Relaxed structures from a DFT study of interstitial H in amorphous In-Zn oxide (In:Zn = 5:1)

They can include metastable forms and reference structures, such as a clean host or a free molecule. Learned potentials proposed many of the starting structures, and made any amorphous part.

A periodic cell (HIn60O102Zn12, charge -1), relaxed in HSE06:
175
Lattice="13.3101 0 0 0 13.3101 0 0 0 13.3101" pbc="T T T"
O 12.572 5.382 0.005
O 1.988 4.698 0.133
O 4.402 7.223 0.053
O 12.096 12.745 0.107
In 2.528 8.645 0.32
In 12.71 10.578 0.412
O 2.813 12.531 0.44
O 6.683 0.33 0.51
In 9.869 2.469 0.541
In 5.676 2.207 0.562
O 3.612 2.078 0.729
O 0.436 1.899 0.779
In 7.939 5.083 0.795
Zn 11.166 6.663 0.774
O 7.923 8.803 0.783
In 5.731 8.702 0.851
O 9.656 12.013 0.961
In 0.05 3.877 1.153
In 3.661 5.567 1.229
O 7.685 3.08 1.352
O 1.099 9.951 1.408
In 2.107 0.919 1.475
O 3.959 9.538 1.623
In 9.46 10.097 1.643
O 9.49 6.036 1.839
In 8.041 13.036 1.901
O 11.283 3.423 1.966
O 6.675 6.109 2.061
O 2.525 7.264 2.087
In 2.952 11.279 2.09
In 11.36 12.866 2.054
O 9.837 1.075 2.168
O 11.857 10.855 2.379
O 12.018 6.717 2.595
O 7.729 11.134 2.649
In 8.03 7.597 2.732
O 1.297 12.521 2.681
O 5.4 1.937 2.787
O 0.902 4.719 2.859
O 6.063 8.635 2.98
O 4.185 4.887 3.092
In 0.776 6.802 3.142
O 9.704 8.731 3.116
In 10.734 5.006 3.273
O 2.069 1.946 3.4
In 7.472 2.718 3.389
In 0.312 10.419 3.469
O 4.507 11.922 3.456
O 12.162 0.461 3.736
In 3.76 8.37 3.659
O 7.529 0.682 3.764
In 10.887 2.112 3.834
In 3.885 2.993 3.776
O 2.36 10.072 3.874
In 6.022 5.624 3.955
In 6.279 10.555 3.989
In 5.371 0.33 4.173
O 9.272 3.505 4.155
In 11.223 8.01 4.298
O 13.222 8.507 4.282
In 0.836 0.125 4.459
In 0.823 3.42 4.467
O 12.098 3.778 4.611
O 6.282 3.746 4.722
O 7.65 6.836 4.697
O 2.126 6.895 4.799
O 4.814 6.92 5.023
O 10.67 6.089 5.063
O 9.691 11.778 5.06
O 4.697 9.643 5.194
O 13.139 11.591 5.251
In 3.328 11.191 5.433
O 6.361 12.305 5.439
O 4.507 1.742 5.534
O 2.651 3.754 5.531
O 10.146 1.135 5.563
O 2.527 13.057 5.58
In 8.311 13.298 5.653
O 0.548 1.77 5.794
Zn 6.258 8.038 5.802
O 7.201 9.764 5.883
In 11.383 12.64 5.874
O 10.087 8.532 6.005
In 3.499 5.606 6.076
Zn 9.243 3.014 6.188
Zn 11.786 4.968 6.316
In 8.967 6.604 6.347
In 1.476 8.069 6.328
In 9.162 10.341 6.433
In 2.544 1.639 6.546
O 7.712 1.793 6.69
In 5.91 2.875 6.677
O 1.976 10.064 6.697
Zn 13.268 10.491 7.02
O 8.233 4.692 7.143
O 10.885 3.424 7.209
O 5.089 4.691 7.218
O 12.96 8.379 7.209
In 6.227 11.094 7.233
Zn 12.361 1.987 7.316
O 2.857 6.931 7.474
O 7.171 7.325 7.466
O 11.312 10.8 7.472
O 4.311 11.81 7.536
O 8.161 12.027 7.483
O 13.191 5.355 7.558
O 11.968 0.138 7.681
O 10.446 6.541 7.95
In 10.96 8.663 8.002
O 2.914 1.143 8.451
O 0.495 2.554 8.475
In 6.557 5.548 8.5
O 9.059 9.505 8.47
O 5.758 1.739 8.613
In 2.602 10.763 8.566
Zn 7.722 1.384 8.657
In 9.751 4.616 8.668
In 13.164 6.932 8.855
O 0.528 10.987 8.945
In 4.518 0.037 9.09
Zn 12.976 4.096 9.118
In 7.323 8.443 9.248
O 4.005 9.435 9.266
O 6.619 10.409 9.261
In 12.056 12.061 9.263
In 3.525 7.443 9.382
O 1.488 8.03 9.481
O 8.658 2.877 9.63
In 8.589 11.414 9.556
O 5.673 7.142 9.828
O 8.593 0.207 9.887
O 8.354 5.654 9.883
O 12.011 8.456 9.907
In 1.691 1.888 10.002
O 11.154 3.772 9.984
O 5.849 4.461 10.175
O 3.228 11.982 10.152
Zn 5.125 2.687 10.264
O 13.145 5.54 10.489
O 10.597 11.012 10.491
In 10.18 1.827 10.617
O 5.719 12.657 10.642
O 11.55 0.265 10.731
In 4.867 10.622 10.792
O 3.382 2.588 10.907
O 3.158 6.096 10.94
In 0.805 9.255 10.898
O 8.538 8.594 11.022
H 0.584 2.896 11.248
In 7.652 3.95 11.163
O 1.157 0.341 11.292
In 10.625 8.905 11.352
Zn 8.652 6.708 11.527
In 5.118 5.912 11.695
In 7.271 0.214 11.765
O 6.475 2.251 11.801
In 11.345 4.787 11.771
O 0.117 10.914 11.822
O 8.302 11.571 11.759
In 1.267 5.932 11.919
O 2.775 9.928 11.907
In 2.06 11.935 11.926
O 10.504 6.811 12.184
In 10.284 12.344 12.193
In 12.893 1.135 12.303
O 5.827 9.725 12.347
Zn 7.725 9.838 12.348
O 9.274 0.972 12.412
O 11.44 2.622 12.405
O 7.143 5.84 12.365
O 0.919 7.865 12.53
Zn 3.161 3.309 12.625
O 9.267 4.137 12.598
O 4.85 4.352 13.228
O 10.891 9.62 13.271

A periodic cell (In60O102Zn12), relaxed in r2SCAN:
174
Lattice="13.3101 0 0 0 13.3101 0 0 0 13.3101" pbc="T T T"
O 1.943 4.693 0.06
In 2.568 8.68 0.24
O 12.088 12.678 0.152
In 12.745 10.526 0.398
O 2.874 12.559 0.45
O 6.677 0.328 0.474
In 5.664 2.214 0.526
In 9.888 2.473 0.518
O 3.576 2.126 0.72
O 0.406 1.898 0.805
In 7.958 5.087 0.758
Zn 11.165 6.738 0.759
In 5.763 8.642 0.836
O 7.968 8.767 0.768
O 9.656 11.994 0.941
In 0.034 3.902 1.117
In 3.632 5.561 1.175
O 7.713 3.071 1.304
O 1.147 9.956 1.399
In 2.099 0.92 1.476
O 3.994 9.522 1.599
In 9.499 10.073 1.646
O 9.507 6.052 1.809
O 11.283 3.439 1.932
In 8.037 13.023 1.868
O 6.665 6.136 1.985
O 2.514 7.265 1.992
In 2.974 11.265 2.075
In 11.343 12.81 2.101
O 9.859 1.062 2.152
O 11.851 10.791 2.384
O 12.028 6.758 2.574
O 7.742 11.11 2.611
O 5.421 1.93 2.723
In 8.065 7.585 2.713
O 1.28 12.495 2.676
O 0.926 4.71 2.827
O 4.181 4.915 3.047
O 6.071 8.601 2.977
In 0.795 6.802 3.079
O 9.72 8.734 3.152
In 10.741 5.021 3.25
O 2.075 1.92 3.431
In 7.49 2.719 3.351
O 4.528 11.888 3.435
In 0.345 10.429 3.46
In 3.792 8.346 3.624
O 7.545 0.675 3.734
In 3.921 3.009 3.715
O 12.165 0.443 3.774
In 10.891 2.118 3.807
In 6.029 5.637 3.896
O 2.393 10.037 3.874
In 6.309 10.526 3.968
In 5.399 0.31 4.121
O 9.279 3.52 4.14
In 11.266 8.014 4.307
O 13.285 8.503 4.312
In 0.846 0.134 4.466
In 0.827 3.431 4.465
O 12.099 3.769 4.592
O 6.27 3.751 4.669
O 7.675 6.802 4.661
O 2.181 6.886 4.716
O 4.843 6.917 5.014
O 9.714 11.763 4.995
O 10.708 6.075 5.056
O 4.738 9.623 5.222
O 13.161 11.58 5.251
In 3.37 11.181 5.416
O 6.375 12.279 5.415
O 10.139 1.143 5.542
O 4.592 1.747 5.473
O 2.687 3.752 5.485
O 2.574 13.057 5.517
In 8.316 13.273 5.63
Zn 6.28 8.025 5.781
O 7.263 9.726 5.837
In 11.394 12.655 5.815
O 0.571 1.803 5.881
O 10.113 8.499 6.007
In 3.502 5.623 6.052
Zn 9.271 2.982 6.171
In 1.469 8.117 6.189
Zn 11.789 4.951 6.314
In 8.978 6.575 6.314
In 2.662 1.654 6.398
In 9.214 10.329 6.41
In 5.972 2.91 6.645
O 7.731 1.77 6.678
O 1.952 10.101 6.677
Zn 13.256 10.469 7
O 8.215 4.642 7.097
O 10.913 3.389 7.212
O 5.067 4.686 7.201
O 12.974 8.325 7.186
In 6.242 11.027 7.189
Zn 12.364 1.962 7.342
O 2.789 6.949 7.434
O 7.187 7.309 7.433
O 13.246 5.228 7.543
O 11.322 10.759 7.458
O 4.327 11.795 7.484
O 8.189 11.999 7.456
O 11.962 0.109 7.653
O 10.49 6.472 7.911
In 10.978 8.6 8.003
O 3.004 1.155 8.312
In 6.536 5.547 8.473
O 9.08 9.469 8.462
In 2.595 10.791 8.543
Zn 7.742 1.362 8.632
O 5.78 1.746 8.609
In 9.721 4.591 8.646
In 13.277 6.879 8.787
O 0.178 2.324 8.92
In 4.602 0.001 9.003
O 0.498 10.931 8.98
Zn 12.909 4.076 9.112
In 7.328 8.428 9.23
O 4.019 9.479 9.229
O 6.62 10.404 9.237
In 12.006 12.037 9.227
In 3.524 7.474 9.335
O 1.506 8.056 9.482
In 8.583 11.382 9.537
O 8.648 2.857 9.606
O 8.327 5.665 9.847
O 5.655 7.147 9.79
O 8.604 0.188 9.871
In 1.807 1.657 9.879
O 12.05 8.421 9.902
O 11.112 3.794 9.993
O 5.817 4.449 10.145
O 3.125 12.136 10.068
Zn 5.058 2.691 10.22
O 13.167 5.507 10.471
O 10.602 10.971 10.493
In 10.219 1.831 10.586
O 5.686 12.618 10.649
O 11.568 0.224 10.753
O 3.26 2.744 10.8
In 0.682 9.355 10.765
In 4.843 10.605 10.821
O 3.134 6.131 10.909
O 8.53 8.594 11.014
In 7.627 3.932 11.133
In 10.62 8.873 11.334
O 1.265 0.554 11.507
Zn 8.618 6.711 11.501
In 5.098 5.92 11.649
In 7.269 0.21 11.733
O 6.417 2.23 11.747
O 8.291 11.562 11.749
In 11.325 4.838 11.764
O 0.167 11.018 11.825
In 1.248 6.047 11.91
O 2.881 10.016 11.866
In 2.103 11.993 11.931
O 10.468 6.82 12.172
In 10.272 12.314 12.189
O 7.128 5.819 12.326
O 5.864 9.655 12.322
O 9.305 0.985 12.388
In 12.821 1.029 12.398
O 11.533 2.653 12.379
Zn 7.749 9.832 12.363
O 0.879 8.003 12.47
Zn 3.145 3.313 12.584
O 9.282 4.127 12.555
O 4.835 4.338 13.177
O 12.575 5.458 13.301
O 4.388 7.219 13.305
O 10.93 9.556 13.274

A periodic cell (HIn60O102Zn12, charge +1), relaxed in r2SCAN:
175
Lattice="13.3101 0 0 0 13.3101 0 0 0 13.3101" pbc="T T T"
O 1.921 4.718 0.01
O 4.352 7.244 0.005
O 11.04 9.228 0.095
O 12.051 12.635 0.138
In 2.622 8.73 0.185
In 12.758 10.458 0.404
O 6.637 0.318 0.468
In 5.623 2.217 0.526
In 9.795 2.473 0.544
O 2.862 12.654 0.452
Zn 11.143 6.983 0.715
O 0.328 1.916 0.844
In 7.897 5.115 0.768
O 8.011 8.754 0.815
O 3.527 2.248 0.859
In 5.798 8.584 0.862
O 9.643 11.931 0.923
In 13.299 3.945 1.056
In 3.583 5.563 1.16
O 7.68 3.09 1.308
O 1.221 9.995 1.401
In 2.04 0.963 1.487
O 4.02 9.564 1.602
In 9.528 10.049 1.714
O 9.465 6.084 1.789
In 8.02 13.008 1.848
O 11.239 3.456 1.87
O 6.6 6.19 1.985
In 3.023 11.323 2.027
O 9.845 1.031 2.141
O 2.545 7.294 2.052
In 11.328 12.788 2.093
O 11.852 10.771 2.361
O 12.018 6.752 2.512
O 7.759 11.11 2.628
O 5.441 1.898 2.712
In 8.064 7.562 2.748
O 1.324 12.429 2.74
O 0.917 4.678 2.76
O 4.155 4.889 3.011
In 0.786 6.762 3.046
O 6.079 8.634 2.999
In 10.722 5.025 3.184
O 9.687 8.734 3.235
In 7.473 2.708 3.356
In 0.377 10.475 3.427
O 2.023 1.887 3.458
In 3.894 8.417 3.542
O 4.494 11.856 3.492
In 3.883 2.971 3.619
O 12.179 0.439 3.728
O 7.565 0.657 3.733
In 10.897 2.105 3.792
In 5.939 5.652 3.905
In 6.384 10.534 4.035
In 5.425 0.288 4.122
O 9.278 3.489 4.121
O 2.35 9.824 4.091
O 13.256 8.537 4.207
In 11.268 7.995 4.305
In 0.824 0.141 4.492
In 0.8 3.487 4.471
O 12.068 3.775 4.554
O 6.289 3.781 4.655
O 7.579 6.815 4.68
O 1.871 6.628 4.866
O 10.638 6.069 4.987
O 4.699 6.949 4.992
O 9.731 11.739 5.022
O 4.801 9.642 5.273
O 13.168 11.567 5.256
O 4.625 1.751 5.418
O 2.688 3.722 5.437
O 6.409 12.278 5.435
In 3.402 11.19 5.486
O 2.553 13.05 5.54
O 10.205 1.139 5.574
In 8.355 13.262 5.635
Zn 6.204 8.053 5.799
In 1.477 8.374 5.837
O 0.541 1.839 5.894
O 7.316 9.716 5.892
In 11.409 12.609 5.871
O 10.176 8.467 6.046
Zn 9.241 3.004 6.139
In 3.377 5.623 6.07
In 2.694 1.668 6.303
Zn 11.736 5.021 6.293
In 8.924 6.568 6.284
In 9.282 10.294 6.475
In 5.972 2.939 6.617
O 7.738 1.765 6.656
O 1.967 10.18 6.76
O 8.147 4.622 7.096
O 13.075 8.307 7.135
Zn 13.26 10.48 7.064
Zn 12.223 1.996 7.174
O 10.876 3.423 7.21
O 5.021 4.715 7.151
In 6.277 11.028 7.225
O 0.016 5.096 7.377
O 7.152 7.313 7.417
O 2.685 6.933 7.526
O 11.326 10.808 7.461
O 4.358 11.804 7.49
O 8.241 11.986 7.485
O 12.016 0.17 7.68
O 10.474 6.361 7.796
In 11.092 8.425 8.013
H 1.028 2.883 8.142
O 3.096 1.424 8.248
In 6.476 5.559 8.449
In 0.668 6.814 8.412
O 9.194 9.396 8.507
Zn 7.746 1.363 8.609
O 5.805 1.76 8.601
In 9.662 4.588 8.648
In 2.521 10.736 8.69
O 0.419 2.506 8.796
In 4.569 0.034 8.913
O 0.404 10.962 9.025
Zn 12.781 4.252 9.07
In 7.401 8.413 9.214
O 4.16 9.626 9.233
In 11.95 12.072 9.236
O 6.713 10.4 9.268
In 3.612 7.629 9.361
O 1.664 8.455 9.36
O 8.637 2.877 9.622
In 8.626 11.369 9.553
O 8.276 5.685 9.834
O 5.682 7.184 9.788
O 8.563 0.195 9.89
In 1.899 1.338 9.9
O 11.982 8.439 9.944
O 2.798 12.488 9.902
O 11.133 3.865 10.013
O 5.747 4.458 10.12
Zn 4.988 2.694 10.181
O 0.145 5.707 10.155
In 10.153 1.844 10.622
O 10.595 10.995 10.579
O 5.547 12.631 10.642
O 11.539 0.28 10.742
In 0.444 9.315 10.697
O 3.232 2.585 10.855
O 3.119 6.264 10.876
In 5.006 10.589 10.886
In 7.542 3.941 11.124
O 8.509 8.613 11.054
In 10.574 8.856 11.363
Zn 8.531 6.726 11.502
O 1.175 0.572 11.615
In 5.045 5.935 11.637
In 7.191 0.209 11.712
O 6.365 2.228 11.744
In 11.151 4.819 11.847
O 8.235 11.579 11.755
In 1.204 6.07 11.866
O 3.102 10.189 11.912
O 0.221 10.971 11.873
In 2.107 12.017 11.925
O 10.377 6.787 12.158
In 10.214 12.366 12.2
O 7.064 5.82 12.325
O 9.236 0.983 12.411
O 11.432 2.652 12.38
O 0.942 8.063 12.418
O 5.942 9.569 12.366
Zn 7.804 9.848 12.445
In 12.733 1.044 12.46
O 9.186 4.109 12.549
Zn 3.111 3.295 12.583
O 4.791 4.353 13.142
O 12.594 5.494 13.155

A periodic cell (HIn60O102Zn12, charge +1), relaxed in HSE06:
175
Lattice="13.3101 0 0 0 13.3101 0 0 0 13.3101" pbc="T T T"
O 1.932 4.758 0.028
O 4.368 7.277 0.044
O 12.035 12.668 0.132
In 2.607 8.754 0.197
In 12.748 10.523 0.39
O 2.802 12.676 0.429
O 6.635 0.307 0.473
In 5.632 2.192 0.535
In 9.799 2.448 0.552
O 0.387 1.951 0.752
O 3.557 2.215 0.805
In 7.883 5.082 0.786
Zn 11.135 6.735 0.758
O 7.977 8.753 0.81
In 5.775 8.66 0.868
O 9.625 11.966 0.959
In 0.001 3.941 1.075
In 3.603 5.594 1.172
O 7.669 3.068 1.321
O 1.204 10.019 1.383
In 2.051 0.993 1.482
O 3.986 9.591 1.626
In 9.488 10.057 1.663
O 9.463 6.014 1.814
O 11.249 3.442 1.87
In 8.005 13.008 1.861
O 6.631 6.142 2.03
In 3.028 11.365 1.997
O 2.544 7.298 2.092
In 11.311 12.797 2.088
O 9.835 1.04 2.158
O 11.871 10.804 2.348
O 12.032 6.687 2.535
O 7.729 11.108 2.621
O 5.424 1.894 2.726
In 8.05 7.553 2.731
O 0.911 4.666 2.779
O 1.354 12.432 2.753
O 4.166 4.881 3.008
O 6.065 8.632 2.984
In 0.796 6.738 3.079
O 9.703 8.703 3.14
In 10.719 4.971 3.224
O 2.043 1.906 3.438
In 7.472 2.699 3.36
In 0.373 10.487 3.399
In 3.889 8.434 3.547
O 4.487 11.872 3.479
In 3.893 2.982 3.642
O 12.22 0.476 3.658
O 7.555 0.658 3.734
In 10.903 2.079 3.807
In 5.939 5.648 3.927
In 6.37 10.539 4.032
In 5.416 0.288 4.128
O 9.284 3.452 4.13
O 2.308 9.796 4.129
O 13.211 8.543 4.166
In 11.235 7.974 4.27
In 0.818 0.128 4.493
In 0.808 3.465 4.474
O 12.077 3.747 4.563
O 6.305 3.777 4.654
O 7.58 6.831 4.68
O 1.839 6.647 4.926
O 10.628 6.06 4.987
O 4.689 6.943 4.989
O 9.72 11.725 5.046
O 4.784 9.65 5.224
O 13.158 11.581 5.241
O 4.624 1.755 5.422
O 2.688 3.728 5.447
O 6.415 12.282 5.42
In 3.394 11.187 5.495
O 2.562 13.05 5.515
O 10.22 1.097 5.569
In 8.358 13.257 5.627
Zn 6.21 8.049 5.791
In 1.412 8.441 5.766
O 0.565 1.824 5.883
O 7.293 9.728 5.897
In 11.395 12.565 5.912
O 10.178 8.466 6.019
Zn 9.246 2.992 6.15
In 3.38 5.631 6.091
In 2.698 1.653 6.299
Zn 11.731 5.017 6.306
In 8.919 6.562 6.286
In 9.269 10.276 6.478
In 5.974 2.933 6.613
O 7.735 1.761 6.656
O 1.972 10.184 6.774
O 8.163 4.629 7.112
O 5.056 4.712 7.145
O 13.091 8.319 7.145
Zn 13.264 10.497 7.09
Zn 12.235 1.983 7.186
O 10.877 3.412 7.214
In 6.3 11.058 7.224
O 0.011 5.125 7.382
O 7.157 7.305 7.422
O 11.326 10.814 7.447
O 4.386 11.797 7.478
O 8.25 11.99 7.48
O 2.75 6.864 7.61
O 12.024 0.158 7.686
O 10.458 6.366 7.788
In 11.095 8.411 7.994
H 1.023 2.919 8.119
O 3.08 1.38 8.238
In 0.736 6.823 8.376
In 6.49 5.559 8.463
O 9.201 9.381 8.484
Zn 7.725 1.378 8.621
O 5.78 1.747 8.6
In 9.675 4.585 8.651
In 2.507 10.69 8.714
O 0.431 2.538 8.779
In 4.558 0.011 8.912
O 0.395 10.965 9.035
Zn 12.806 4.296 9.091
In 7.402 8.431 9.193
In 11.95 12.074 9.243
O 4.166 9.63 9.273
O 6.729 10.409 9.252
In 3.643 7.634 9.393
O 1.688 8.481 9.366
In 8.618 11.389 9.548
O 8.663 2.869 9.64
O 5.715 7.186 9.795
O 8.524 0.198 9.9
In 1.904 1.377 9.886
O 8.298 5.65 9.855
O 11.957 8.455 9.94
O 2.822 12.443 9.898
O 11.149 3.907 10.013
O 5.768 4.465 10.134
O 0.244 5.744 10.13
Zn 4.994 2.705 10.188
O 10.561 11.028 10.525
In 10.123 1.804 10.646
O 5.549 12.637 10.642
O 11.516 0.272 10.739
In 0.424 9.282 10.697
O 3.224 2.61 10.847
O 3.175 6.297 10.917
In 4.98 10.622 10.905
O 8.509 8.588 11.029
In 7.552 3.932 11.128
In 10.556 8.879 11.344
O 1.117 0.535 11.515
Zn 8.554 6.711 11.508
In 7.19 0.197 11.724
In 5.082 5.948 11.665
O 6.377 2.228 11.761
O 8.239 11.572 11.759
In 11.117 4.787 11.854
In 1.257 6.072 11.855
O 0.235 10.946 11.859
In 2.088 12.019 11.897
O 3.112 10.217 11.961
O 10.399 6.798 12.206
In 10.207 12.323 12.218
O 7.088 5.803 12.343
O 9.231 0.953 12.429
In 12.728 1.046 12.43
O 11.398 2.621 12.361
O 0.968 8.046 12.41
O 5.925 9.623 12.378
Zn 7.792 9.822 12.402
Zn 3.126 3.328 12.587
O 9.18 4.088 12.572
O 4.788 4.387 13.154
O 12.569 5.429 13.151
O 10.935 9.537 13.275

A periodic cell (HIn60O102Zn12, charge +1), relaxed in r2SCAN:
175
Lattice="13.3101 0 0 0 13.3101 0 0 0 13.3101" pbc="T T T"
O 1.904 4.693 0.027
O 11.024 9.274 0.099
O 12.063 12.655 0.149
In 2.6 8.74 0.185
In 12.741 10.495 0.393
O 6.627 0.344 0.498
In 5.625 2.257 0.532
O 2.843 12.641 0.456
In 9.841 2.518 0.555
Zn 11.168 6.918 0.717
In 7.966 5.139 0.754
O 8.003 8.773 0.83
O 0.29 1.919 0.857
In 5.78 8.566 0.874
O 9.661 11.961 0.946
O 3.468 2.296 1.035
In 13.307 3.957 1.095
In 3.577 5.569 1.143
O 7.74 3.116 1.296
O 1.175 9.985 1.388
In 1.965 0.918 1.491
O 4.012 9.541 1.585
In 9.537 10.069 1.721
O 9.512 6.107 1.796
O 11.271 3.477 1.924
In 8.039 13.025 1.853
O 6.649 6.195 1.971
O 2.516 7.298 1.964
In 3.006 11.294 2.052
In 11.367 12.831 2.108
O 9.888 1.06 2.165
O 11.854 10.81 2.386
O 12.033 6.789 2.559
O 7.76 11.128 2.639
O 5.498 1.975 2.695
In 8.08 7.595 2.749
O 1.284 12.47 2.712
O 0.922 4.733 2.805
O 4.19 4.905 2.993
In 0.796 6.832 3.029
O 6.058 8.621 3.01
In 10.744 5.05 3.218
O 9.716 8.753 3.241
In 7.509 2.734 3.336
In 3.785 2.958 3.412
In 0.365 10.462 3.439
O 4.532 11.91 3.447
O 1.913 1.895 3.509
In 3.815 8.375 3.6
O 7.59 0.682 3.735
O 12.198 0.452 3.814
In 10.905 2.12 3.844
In 5.993 5.647 3.885
O 2.401 10.032 3.914
In 6.342 10.54 4.007
In 5.462 0.325 4.083
O 9.31 3.519 4.128
In 11.277 8.009 4.347
O 13.288 8.544 4.298
In 0.867 0.116 4.512
In 0.809 3.537 4.515
O 12.096 3.757 4.626
O 6.457 3.84 4.701
O 7.636 6.826 4.673
O 2.167 6.896 4.686
O 10.672 6.067 5.032
O 4.807 6.93 5.021
O 9.705 11.734 5.044
O 4.68 1.835 5.321
O 4.752 9.642 5.255
O 13.171 11.59 5.284
O 2.71 3.777 5.379
In 3.401 11.213 5.437
O 6.383 12.298 5.436
O 2.603 13.095 5.548
O 10.172 1.139 5.597
In 8.331 13.266 5.659
Zn 6.256 8.051 5.787
In 11.392 12.635 5.809
O 7.278 9.74 5.883
O 0.697 1.846 6.022
In 3.442 5.644 6.041
In 1.47 8.258 6.031
Zn 9.127 3.072 6.112
O 10.139 8.469 6.061
In 2.856 1.732 6.298
Zn 11.714 4.974 6.342
In 8.93 6.575 6.309
In 9.247 10.298 6.492
In 6 2.979 6.602
O 7.721 1.763 6.683
O 1.954 10.166 6.713
H 0.48 1.974 6.996
Zn 13.24 10.46 7.043
O 8.108 4.641 7.129
O 10.723 3.433 7.223
O 4.997 4.704 7.185
O 13.025 8.245 7.175
In 6.245 11.046 7.223
O 13.293 5.065 7.42
O 7.156 7.321 7.435
O 2.585 6.897 7.475
O 11.329 10.702 7.5
O 4.331 11.835 7.515
O 8.202 11.988 7.505
O 11.821 0.055 7.719
Zn 11.676 1.895 7.708
O 10.46 6.382 7.843
In 11.046 8.47 8.044
O 3.12 1.461 8.255
In 6.461 5.566 8.461
In 0.441 6.733 8.544
O 9.134 9.424 8.526
Zn 7.712 1.378 8.645
O 5.785 1.786 8.622
In 2.545 10.868 8.603
O 0.163 2.211 8.669
In 9.639 4.613 8.696
In 4.548 0.074 8.98
O 0.428 10.924 9.002
Zn 12.975 3.998 9.076
In 7.369 8.405 9.242
O 4.016 9.593 9.243
In 3.536 7.572 9.329
O 6.639 10.385 9.274
In 11.93 11.982 9.286
O 1.553 8.206 9.455
O 8.608 2.88 9.649
In 8.565 11.37 9.581
In 1.758 1.433 9.794
O 8.241 5.707 9.844
O 5.619 7.185 9.773
O 8.502 0.191 9.927
O 2.747 12.544 9.877
O 11.141 3.779 9.957
O 11.998 8.426 9.958
O 5.737 4.458 10.135
Zn 4.912 2.73 10.178
O 13.299 5.502 10.298
O 10.555 10.971 10.604
In 10.13 1.869 10.681
In 0.488 9.337 10.704
O 5.502 12.6 10.686
O 11.489 0.254 10.758
O 3.162 2.569 10.87
O 3.099 6.177 10.855
In 4.952 10.541 10.877
O 8.501 8.599 11.069
In 7.524 3.93 11.154
In 10.577 8.846 11.38
Zn 8.551 6.706 11.517
O 1.187 0.629 11.595
In 5.035 5.926 11.631
In 7.153 0.204 11.74
In 11.285 4.848 11.734
O 6.323 2.222 11.756
O 0.193 11.008 11.841
O 8.21 11.579 11.787
In 1.214 6.061 11.875
O 3.036 10.198 11.892
In 2.095 12.066 11.898
O 10.409 6.778 12.134
In 10.193 12.374 12.216
O 7.057 5.808 12.331
O 5.916 9.529 12.35
In 12.734 1.05 12.433
O 11.461 2.679 12.385
O 0.933 8.048 12.417
O 9.229 1.003 12.452
O 9.232 4.135 12.513
Zn 7.777 9.836 12.451
Zn 3.073 3.239 12.622
O 4.765 4.302 13.145
O 12.574 5.513 13.221
O 4.356 7.216 13.286
